Relaxed structures from a DFT study of an N vacancy near the interface of Si3N4 on Si(001)

They can include metastable forms and reference structures, such as a clean host or a free molecule. Learned potentials proposed many of the starting structures, and made any amorphous part.

A periodic cell (H18N71Si163, charge -1), relaxed in HSE06:
252
Lattice="11.5491 0 0 0 11.5491 0 0.5542 0.4135 28.1478" pbc="T T T"
N 6.874 3.579 0.019
N 11.429 5.014 0.084
Si 6.545 8.938 0.065
H 0.08 6.001 0.189
N 6.505 10.626 0.22
N 4.056 3.964 0.452
N 4.14 0.258 0.566
Si 9.732 0.456 0.797
Si 9.703 8.523 0.911
Si 9.94 4.571 0.966
Si 2.499 3.478 1.118
Si 5.651 3.827 1.205
Si 2.529 11.54 1.202
Si 2.812 7.733 1.35
Si 5.587 11.431 1.458
Si 5.201 7.837 1.577
Si 9.95 2.384 2.208
Si 2.13 5.667 2.345
Si 9.785 6.421 2.344
Si 5.893 5.819 2.521
Si 9.639 10.216 2.48
Si 5.978 1.944 2.581
Si 2.161 9.662 2.571
Si 2.257 1.824 2.683
Si 5.689 9.687 2.963
Si 8.027 2.179 3.727
Si 0.185 6.07 3.695
Si 0.193 2.164 3.779
Si 7.894 6.07 3.763
Si 0.101 9.894 3.771
Si 3.966 5.78 3.893
Si 7.821 9.866 3.947
Si 4.128 1.95 4.054
Si 3.814 9.745 4.244
Si 0.18 4.125 5.109
Si 7.933 4.101 5.118
Si 0.174 7.936 5.147
Si 0.167 0.24 5.192
Si 7.896 0.284 5.226
Si 7.857 7.903 5.241
Si 4.041 3.941 5.313
Si 3.941 7.706 5.331
Si 4.001 0.142 5.499
Si 9.83 4.074 6.523
Si 9.813 0.197 6.603
Si 2.058 4.049 6.574
Si 6.022 4.05 6.566
Si 2.02 7.854 6.632
Si 5.932 7.854 6.604
Si 9.814 7.874 6.559
Si 2.011 0.222 6.697
Si 6.014 0.202 6.687
Si 9.818 2.166 7.923
Si 9.818 5.963 7.946
Si 2.04 2.171 7.998
Si 5.986 2.163 7.985
Si 2.056 5.943 7.984
Si 5.97 5.948 7.973
Si 2.072 9.784 7.984
Si 5.978 9.773 7.982
Si 9.814 9.786 7.956
Si 4.017 2.17 9.301
Si 7.917 2.166 9.325
Si 4.015 5.971 9.314
Si 7.894 5.963 9.325
Si 4.025 9.792 9.318
Si 7.895 9.759 9.348
Si 11.689 2.167 9.362
Si 11.712 5.946 9.359
Si 11.721 9.764 9.364
Si 4.026 0.205 10.607
Si 7.905 0.202 10.617
Si 11.722 0.194 10.642
Si 4.013 4.073 10.703
Si 7.891 4.078 10.729
Si 7.891 7.839 10.749
Si 4.027 7.871 10.724
Si 11.722 4.072 10.762
Si 11.734 7.838 10.764
Si 5.961 0.238 11.933
Si 2.112 0.228 11.972
Si 9.81 11.694 11.991
Si 2.121 4.078 12.116
Si 5.933 4.086 12.069
Si 9.804 4.082 12.112
Si 9.809 7.81 12.133
Si 2.123 7.856 12.144
Si 5.946 7.854 12.115
Si 5.904 2.123 13.347
Si 9.816 2.076 13.303
Si 6.016 9.896 13.298
Si 2.14 2.108 13.396
Si 9.813 9.787 13.387
Si 2.08 9.889 13.352
Si 2.163 5.938 13.603
Si 5.908 5.932 13.563
Si 9.821 5.932 13.607
Si 7.875 1.998 14.58
Si 4.073 10.033 14.566
Si 11.72 2.031 14.659
Si 7.891 9.797 14.729
Si 4.037 2.198 14.815
Si 11.721 9.835 14.756
Si 7.831 5.86 14.933
Si 11.791 5.919 14.987
Si 4.055 5.952 15.11
Si 4.133 8.245 15.983
Si 4.045 0.265 16.128
Si 7.879 3.743 16.088
Si 7.796 7.892 16.146
Si 7.957 11.749 16.054
Si 11.629 11.759 16.134
Si 11.752 3.809 16.154
Si 0.347 7.981 16.207
Si 4.031 3.857 16.559
H 9.714 9.796 17.125
Si 9.811 8.295 17.234
Si 9.797 3.175 17.314
Si 2.036 0.255 17.409
Si 2.365 8.711 17.414
Si 6.057 11.703 17.4
Si 5.923 8.543 17.471
Si 9.767 0.713 17.57
Si 6.183 3.228 17.664
Si 1.91 3.343 17.758
N 6.094 10.135 18.182
N 2.052 10.256 18.269
N 1.887 1.712 18.433
N 6.278 1.565 18.468
N 2.769 7.438 18.541
N 5.645 7.363 18.715
N 9.74 4.088 18.843
H 6.366 6.652 18.784
H 6.883 10.072 18.85
H 11.613 7.232 18.866
N 6.634 4.343 18.971
N 1.332 4.446 19.037
Si 4.173 6.841 19.399
N 4.005 5.109 19.451
Si 1.36 7.397 19.549
Si 9.806 8.607 19.52
Si 8.207 4.084 19.706
Si 11.271 4.153 19.728
N 11.029 9.845 19.654
Si 0.742 1.192 19.765
Si 1.144 10.239 19.819
Si 9.832 11.114 19.751
N 8.579 9.813 19.873
Si 6.433 1.687 20.226
Si 5.351 4.292 20.207
Si 2.454 4.948 20.283
N 11.701 2.648 20.486
N 1.667 8.798 20.525
N 7.813 2.644 20.645
N 5.122 2.693 20.732
N 1.734 6.39 20.83
N 9.277 7.619 20.876
H 3.979 10.238 20.885
N 1.556 11.562 20.901
N 8.395 5.027 21.142
N 4.155 7.197 21.177
H 5.939 8.529 21.151
H 9.61 1.282 21.323
N 10.975 4.961 21.251
N 9.548 11.817 21.304
Si 8.25 9.045 21.384
N 6.031 0.54 21.51
Si 2.583 7.789 21.521
H 6.543 5.759 21.611
N 5.77 5.11 21.671
Si 9.638 6.102 21.675
N 6.551 9.128 21.704
N 3.084 4.403 21.811
N 4.001 10.399 21.891
Si 11.227 3.349 21.96
Si 8.288 3.579 22.039
Si 4.94 1.771 22.183
Si 4.284 5.734 22.201
Si 2.684 11.495 22.249
Si 5.715 10.534 22.269
N 3.234 1.582 22.398
H 11.6 8.743 22.401
N 9.757 2.775 22.458
H 11.563 11.635 22.607
Si 2.548 3.11 22.821
N 9.002 9.576 22.898
N 11.291 7.999 23.016
Si 9.452 11.297 22.955
N 0.851 3.028 23.134
N 2.403 8.116 23.117
N 9.301 6.466 23.406
N 11.093 11.616 23.515
Si 9.773 8.207 23.727
N 5.525 1.995 23.835
N 7.998 3.815 23.765
N 2.155 10.877 23.845
N 8.338 0.864 23.867
N 4.241 5.98 23.909
Si 1.082 7.469 23.913
Si 9.107 2.413 23.978
N 6.073 10.769 23.984
N 1.385 5.833 24.094
H 4.388 7.926 24.294
Si 2.647 9.281 24.323
Si 6.68 0.793 24.42
N 3.125 3.547 24.356
H 0.622 5.296 24.484
Si 8.426 5.363 24.474
Si 2.855 5.227 24.727
N 4.259 8.828 24.74
Si 0.81 11.6 24.711
Si 12.021 2.775 24.781
N 7.071 6.333 24.873
Si 4.522 2.8 25.043
Si 5.525 5.666 25.003
N 10.328 2.521 25.088
N 1.314 8.513 25.295
Si 5.53 9.777 25.299
N 9.955 8.709 25.439
N 1.349 1.531 25.478
N 5.269 4.16 25.768
N 11.991 4.11 25.861
N 9.163 4.916 26.01
N 11.759 10.853 26.085
N 6.637 0.89 26.174
Si 10.359 3.75 26.244
Si 11.553 9.169 26.168
N 3.982 1.751 26.301
N 6.948 8.909 26.279
Si 8.722 9.567 26.344
Si 6.806 7.122 26.416
N 2.847 5.358 26.471
N 4.72 10.589 26.53
N 5.236 6.534 26.558
Si 2.348 1.739 26.89
H 3.95 10.088 26.946
Si 5.064 0.625 26.992
Si 4.474 5.08 27.049
Si 1.451 4.586 27.13
Si 8.002 11.792 27.094
H 10.314 3.273 27.631
Si 8.603 5.126 27.664
N 7.831 6.638 27.664
N 9.085 1.231 27.834
Si 11.985 11.137 27.775
N 2.094 3.194 27.907
H 8.475 7.382 27.939
N 11.559 9.331 27.945
N 2.043 11.9 27.939
N 8.828 9.037 28.037
H 7.726 3.021 28.056
H 2.988 8.324 28.068

A periodic cell (H18N71Si163, charge -1), relaxed in HSE06:
252
Lattice="11.5491 0 0 0 11.5491 0 0.5542 0.4135 28.1478" pbc="T T T"
N 6.883 3.591 0.043
N 11.432 5.078 0.115
Si 6.585 8.948 0.058
N 6.454 10.629 0.246
H 0.117 6.049 0.269
N 4.048 3.997 0.459
N 4.123 0.249 0.601
Si 9.733 0.484 0.842
Si 9.914 4.613 0.927
Si 9.679 8.556 0.865
Si 2.491 3.523 1.139
Si 5.649 3.846 1.207
Si 2.513 11.549 1.237
Si 2.835 7.749 1.352
Si 5.569 11.428 1.498
Si 5.228 7.853 1.575
Si 9.961 2.426 2.201
Si 9.763 6.45 2.323
Si 2.124 5.694 2.353
Si 5.886 5.832 2.527
Si 9.644 10.215 2.478
Si 5.972 1.956 2.581
Si 2.157 9.661 2.585
Si 2.254 1.851 2.693
Si 5.681 9.68 2.99
Si 8.031 2.19 3.712
Si 0.161 6.076 3.68
Si 0.187 2.184 3.78
Si 7.891 6.079 3.756
Si 0.093 9.889 3.771
Si 3.962 5.789 3.895
Si 7.823 9.873 3.944
Si 4.128 1.961 4.058
Si 3.804 9.748 4.259
Si 0.172 4.137 5.106
Si 7.93 4.106 5.105
Si 0.161 7.933 5.14
Si 0.158 0.246 5.18
Si 7.894 0.295 5.214
Si 7.852 7.909 5.233
Si 4.032 3.949 5.311
Si 3.932 7.706 5.334
Si 3.993 0.15 5.5
Si 6.019 4.051 6.549
Si 9.821 4.076 6.514
Si 9.806 0.198 6.593
Si 2.047 4.052 6.565
Si 2.005 7.85 6.623
Si 5.928 7.856 6.591
Si 9.804 7.874 6.552
Si 1.998 0.224 6.687
Si 6.012 0.204 6.675
Si 9.809 2.166 7.911
Si 9.807 5.963 7.935
Si 9.804 9.785 7.947
Si 2.028 2.172 7.984
Si 5.978 2.165 7.968
Si 2.042 5.942 7.969
Si 5.966 5.947 7.95
Si 2.06 9.782 7.969
Si 5.971 9.772 7.965
Si 4.007 2.167 9.278
Si 7.907 2.162 9.309
Si 11.68 2.163 9.349
Si 11.701 5.941 9.343
Si 4.008 5.967 9.277
Si 7.882 5.958 9.309
Si 4.017 9.785 9.296
Si 7.882 9.751 9.335
Si 11.713 9.757 9.351
Si 4.02 0.199 10.579
Si 7.891 0.196 10.597
Si 11.716 0.187 10.624
Si 4.002 4.077 10.667
Si 7.879 4.074 10.71
Si 11.711 4.069 10.743
Si 7.869 7.827 10.736
Si 11.724 7.827 10.747
Si 4.017 7.854 10.689
Si 2.112 0.215 11.945
Si 5.948 0.233 11.913
Si 5.912 4.088 12.035
Si 9.798 11.682 11.962
Si 2.118 4.081 12.082
Si 9.794 4.076 12.089
Si 2.125 7.832 12.113
Si 5.916 7.831 12.097
Si 9.792 7.788 12.107
Si 2.156 2.109 13.346
Si 5.885 2.133 13.309
Si 9.809 2.066 13.266
Si 9.793 9.766 13.345
Si 2.088 9.862 13.31
Si 5.976 9.878 13.263
Si 2.154 5.924 13.586
Si 5.885 5.908 13.555
Si 9.802 5.917 13.592
Si 7.857 2.031 14.526
Si 11.739 2.026 14.584
Si 4.053 10.023 14.568
Si 7.856 9.746 14.665
Si 11.722 9.777 14.679
Si 4.033 2.196 14.792
Si 7.811 5.833 14.921
Si 11.778 5.905 14.965
Si 4.032 5.91 15.113
Si 7.843 11.729 15.912
Si 4.131 8.208 15.957
Si 11.654 11.716 15.991
Si 4.02 0.283 16.124
Si 7.878 3.73 16.097
Si 11.738 3.781 16.103
Si 7.769 7.868 16.12
Si 0.324 7.967 16.189
Si 4.018 3.791 16.592
H 9.666 9.791 17.04
Si 9.697 0.661 17.245
Si 9.777 8.298 17.208
Si 9.82 3.13 17.286
Si 2.366 8.669 17.373
Si 6.033 11.708 17.395
Si 1.99 11.776 17.384
Si 5.911 8.531 17.45
Si 6.199 3.196 17.688
Si 1.823 3.281 17.747
N 6.083 10.133 18.145
N 2.114 10.233 18.232
N 6.273 1.536 18.488
N 1.617 1.613 18.473
N 2.773 7.409 18.511
N 5.64 7.393 18.72
H 11.597 7.171 18.839
N 9.848 3.914 18.886
H 6.793 10.082 18.883
N 6.717 4.261 18.99
N 1.364 4.468 18.976
H 6.451 6.887 19.054
Si 9.924 11.087 19.335
Si 4.182 6.845 19.403
N 11.144 9.847 19.395
N 4.063 5.11 19.466
Si 1.363 7.317 19.503
Si 9.864 8.629 19.501
Si 8.288 3.951 19.746
Si 11.354 4.18 19.789
Si 1.249 10.133 19.762
Si 0.764 1.326 20.039
N 8.736 9.96 19.959
N 10.653 0.804 20.181
Si 5.447 4.353 20.227
H 10.024 1.585 20.343
Si 6.47 1.697 20.251
Si 2.502 4.895 20.269
N 1.632 8.717 20.508
N 7.925 2.5 20.672
N 0.498 2.854 20.694
N 5.217 2.759 20.796
N 1.734 6.325 20.791
N 9.267 7.625 20.808
N 1.599 11.513 20.791
H 3.969 10.142 20.937
N 8.46 4.902 21.123
N 4.123 7.228 21.161
N 10.975 5.011 21.282
H 5.899 8.45 21.279
Si 8.264 9.031 21.352
N 6.012 0.561 21.523
Si 2.535 7.717 21.521
N 6.537 9.208 21.531
N 5.81 5.307 21.592
Si 9.582 6.075 21.663
N 3.101 4.416 21.819
N 3.996 10.418 21.918
Si 11.259 3.46 22.083
Si 4.921 1.799 22.192
Si 8.339 3.482 22.153
Si 4.308 5.767 22.191
Si 5.715 10.557 22.203
Si 2.662 11.509 22.217
N 3.197 1.605 22.349
H 6.484 4.93 22.265
N 9.823 2.696 22.515
H 11.567 8.834 22.531
H 11.3 11.621 22.635
Si 2.538 3.152 22.835
N 11.279 7.996 23.021
N 8.835 9.34 22.953
N 2.385 8.114 23.101
N 0.873 3.149 23.25
N 9.306 6.411 23.385
N 11.133 0.405 23.577
N 7.635 4.026 23.555
Si 9.815 1.517 23.77
Si 9.773 8.082 23.79
N 2.108 10.886 23.783
N 8.297 0.69 23.889
N 5.445 1.964 23.874
N 4.248 6.003 23.899
Si 1.073 7.481 23.937
N 6.303 10.711 23.989
N 1.373 5.849 24.132
Si 8.179 10.475 24.062
H 4.408 7.973 24.266
Si 2.635 9.299 24.289
N 3.15 3.575 24.358
Si 8.3 5.329 24.379
Si 6.69 0.965 24.509
H 0.623 5.317 24.566
Si 2.861 5.251 24.732
N 4.271 8.893 24.677
Si 0.864 11.687 24.725
Si 0.511 2.803 24.874
N 7.053 6.438 24.864
Si 5.537 5.709 25.002
N 10.386 2.374 25.094
Si 4.509 2.849 25.097
N 1.344 8.55 25.288
Si 5.527 9.77 25.365
N 1.447 1.572 25.516
N 10.014 8.65 25.474
N 5.281 4.207 25.778
N 11.886 4.127 25.927
N 9.047 4.837 25.914
N 11.793 10.881 26.062
N 6.642 0.958 26.234
Si 10.219 3.656 26.164
Si 11.561 9.187 26.166
Si 8.686 9.687 26.172
N 4.003 1.851 26.399
Si 6.788 7.161 26.426
N 6.859 8.951 26.354
N 4.65 10.713 26.431
N 2.825 5.357 26.473
N 5.213 6.57 26.562
H 3.833 10.26 26.813
Si 5.071 0.688 27.038
Si 2.366 1.79 26.965
Si 4.462 5.114 27.056
Si 1.401 4.621 27.151
Si 8.02 11.806 27.186
H 10.112 3.23 27.562
Si 8.589 5.122 27.591
N 7.845 6.649 27.63
Si 11.975 11.165 27.767
N 2.06 3.242 27.95
H 8.498 7.399 27.886
N 11.573 9.371 27.94
N 9.006 1.297 27.996
N 8.831 9.055 27.991
N 2.037 11.93 27.97
H 7.755 3.033 28.116
H 2.992 8.343 28.075
